Relaxed structures from a DFT study of CH3CC adsorbed on Al/Ir-terminated IrAl(110)

They can include metastable forms and reference structures, such as a clean host or a free molecule. Learned potentials proposed many of the starting structures, and made any amorphous part.

A slab (Al32C3H3Ir32), relaxed in rev-vdW-DF2 with the first 32 atoms held:
70
Lattice="10.4141 0 0 -3.4714 9.8185 0 0 0 22.5" pbc="T T F"
Ir 0.868 1.227 6
Al 3.471 1.227 6
Ir 6.075 1.227 6
Al 8.678 1.227 6
Al 0 3.682 6
Ir 2.603 3.682 6
Al 5.207 3.682 6
Ir 7.81 3.682 6
Ir -0.868 6.136 6
Al 1.736 6.136 6
Ir 4.339 6.136 6
Al 6.943 6.136 6
Al -1.736 8.591 6
Ir 0.868 8.591 6
Al 3.471 8.591 6
Ir 6.075 8.591 6
Al 0 0 8.126
Ir 2.603 0 8.126
Al 5.207 0 8.126
Ir 7.81 0 8.126
Ir -0.868 2.455 8.126
Al 1.736 2.455 8.126
Ir 4.339 2.455 8.126
Al 6.943 2.455 8.126
Al -1.736 4.909 8.126
Ir 0.868 4.909 8.126
Al 3.471 4.909 8.126
Ir 6.075 4.909 8.126
Ir -2.603 7.364 8.126
Al 0 7.364 8.126
Ir 2.603 7.364 8.126
Al 5.207 7.364 8.126
Ir 0.867 1.232 10.205
Ir 6.097 1.211 10.23
Ir 2.638 3.658 10.223
Ir 7.812 3.696 10.193
Ir -0.871 6.139 10.198
Ir 4.335 6.136 10.205
Ir 0.855 8.585 10.193
Ir 6.018 8.631 10.233
Al 3.473 1.223 10.292
Al 8.694 1.254 10.274
Al 0.018 3.695 10.258
Al 5.212 3.682 10.293
Al 1.73 6.115 10.258
Al 6.94 6.163 10.257
Al -1.762 8.585 10.257
Al 3.451 8.568 10.274
Ir -0.831 2.51 12.267
Ir 4.337 2.456 12.345
Ir 0.872 4.907 12.279
Ir 6.087 4.978 12.272
Ir 2.564 7.312 12.267
Ir 7.789 7.379 12.273
Ir -0.928 9.784 12.272
Ir 7.768 0.03 12.351
Al 7.026 2.652 12.445
Al 1.577 9.674 12.445
Al 10.386 0.009 12.512
Al 1.757 2.462 12.537
Al 3.471 4.887 12.537
Al 5.189 7.388 12.512
Al -1.712 4.966 12.563
Al -0.046 7.323 12.563
C 6.598 0.858 13.617
C 5.527 1.618 13.957
C 5.105 1.922 15.372
H 4.078 1.563 15.532
H 5.097 3.011 15.526
H 5.777 1.451 16.105

A slab (Al32C3H3Ir32), relaxed in rev-vdW-DF2 with the first 32 atoms held:
70
Lattice="10.4141 0 0 -3.4714 9.8185 0 0 0 22.5" pbc="T T F"
Ir 0.868 1.227 6
Al 3.471 1.227 6
Ir 6.075 1.227 6
Al 8.678 1.227 6
Al 0 3.682 6
Ir 2.603 3.682 6
Al 5.207 3.682 6
Ir 7.81 3.682 6
Ir -0.868 6.136 6
Al 1.736 6.136 6
Ir 4.339 6.136 6
Al 6.943 6.136 6
Al -1.736 8.591 6
Ir 0.868 8.591 6
Al 3.471 8.591 6
Ir 6.075 8.591 6
Al 0 0 8.126
Ir 2.603 0 8.126
Al 5.207 0 8.126
Ir 7.81 0 8.126
Ir -0.868 2.455 8.126
Al 1.736 2.455 8.126
Ir 4.339 2.455 8.126
Al 6.943 2.455 8.126
Al -1.736 4.909 8.126
Ir 0.868 4.909 8.126
Al 3.471 4.909 8.126
Ir 6.075 4.909 8.126
Ir -2.603 7.364 8.126
Al 0 7.364 8.126
Ir 2.603 7.364 8.126
Al 5.207 7.364 8.126
Ir 0.856 1.223 10.207
Ir 6.087 1.22 10.197
Ir 2.604 3.694 10.207
Al 5.214 3.676 10.236
Ir 7.837 3.672 10.244
Ir -0.85 6.114 10.244
Ir 4.331 6.143 10.194
Al -1.728 8.587 10.236
Ir 0.879 8.582 10.197
Ir 6.066 8.597 10.194
Al 3.483 1.219 10.278
Al 8.678 1.223 10.286
Al 0.003 3.679 10.262
Al 1.74 6.139 10.285
Al 6.938 6.14 10.288
Al 3.474 8.589 10.265
Ir 4.387 2.471 12.267
Ir 5.993 4.874 12.264
Ir 2.613 7.372 12.286
Ir -2.597 7.453 12.264
Ir -0.867 9.768 12.267
Ir 4.334 9.807 12.286
Al 1.862 2.365 12.443
Ir -0.748 2.478 12.358
Ir 0.886 4.789 12.357
Al -0.002 0.024 12.542
Al 5.195 0.009 12.506
Al 6.987 2.457 12.499
Al 3.448 4.903 12.542
Al 0.012 7.322 12.499
Al 5.226 7.351 12.496
Al 8.432 5.083 12.637
C -0.712 4.186 13.746
C 0.351 3.435 14.078
H 1.868 2.364 15.213
C 0.979 2.995 15.36
H 0.242 2.422 15.945
H 1.279 3.883 15.938

A slab (Al32C3H3Ir32), relaxed in rev-vdW-DF2 with the first 32 atoms held:
70
Lattice="10.4141 0 0 -3.4714 9.8185 0 0 0 22.5" pbc="T T F"
Ir 0.868 1.227 6
Al 3.471 1.227 6
Ir 6.075 1.227 6
Al 8.678 1.227 6
Al 0 3.682 6
Ir 2.603 3.682 6
Al 5.207 3.682 6
Ir 7.81 3.682 6
Ir -0.868 6.136 6
Al 1.736 6.136 6
Ir 4.339 6.136 6
Al 6.943 6.136 6
Al -1.736 8.591 6
Ir 0.868 8.591 6
Al 3.471 8.591 6
Ir 6.075 8.591 6
Al 0 0 8.126
Ir 2.603 0 8.126
Al 5.207 0 8.126
Ir 7.81 0 8.126
Ir -0.868 2.455 8.126
Al 1.736 2.455 8.126
Ir 4.339 2.455 8.126
Al 6.943 2.455 8.126
Al -1.736 4.909 8.126
Ir 0.868 4.909 8.126
Al 3.471 4.909 8.126
Ir 6.075 4.909 8.126
Ir -2.603 7.364 8.126
Al 0 7.364 8.126
Ir 2.603 7.364 8.126
Al 5.207 7.364 8.126
Ir 0.868 1.232 10.198
Ir 6.063 1.235 10.191
Ir 2.602 3.68 10.198
Ir 7.797 3.71 10.229
Ir 4.344 6.119 10.216
Ir -0.899 6.152 10.225
Ir 0.86 8.596 10.195
Ir 6.104 8.593 10.218
Al 3.464 1.23 10.266
Al 8.674 1.229 10.25
Al 0.004 3.679 10.276
Al 5.195 3.681 10.297
Al 1.729 6.137 10.252
Al 6.926 6.137 10.29
Al -1.729 8.606 10.269
Al 3.471 8.592 10.277
Ir 2.589 0.017 12.278
Ir 7.785 0.045 12.27
Ir 4.3 2.431 12.29
Ir 9.511 2.427 12.267
Ir 0.878 4.944 12.267
Ir 2.55 7.366 12.272
Al 6.901 2.468 12.439
Ir 5.964 4.981 12.384
Ir 7.678 7.389 12.38
Al 10.391 0.03 12.547
Al 1.694 2.475 12.523
Al -1.625 4.829 12.506
Al 3.433 4.905 12.546
Al -0.034 7.38 12.48
Al 5.084 7.446 12.497
Al 1.723 9.816 12.529
C 7.538 6.066 13.801
C 7.128 4.923 14.278
H 7.333 3.052 15.299
C 7.077 4.103 15.508
H 6.052 4.114 15.913
H 7.774 4.489 16.267
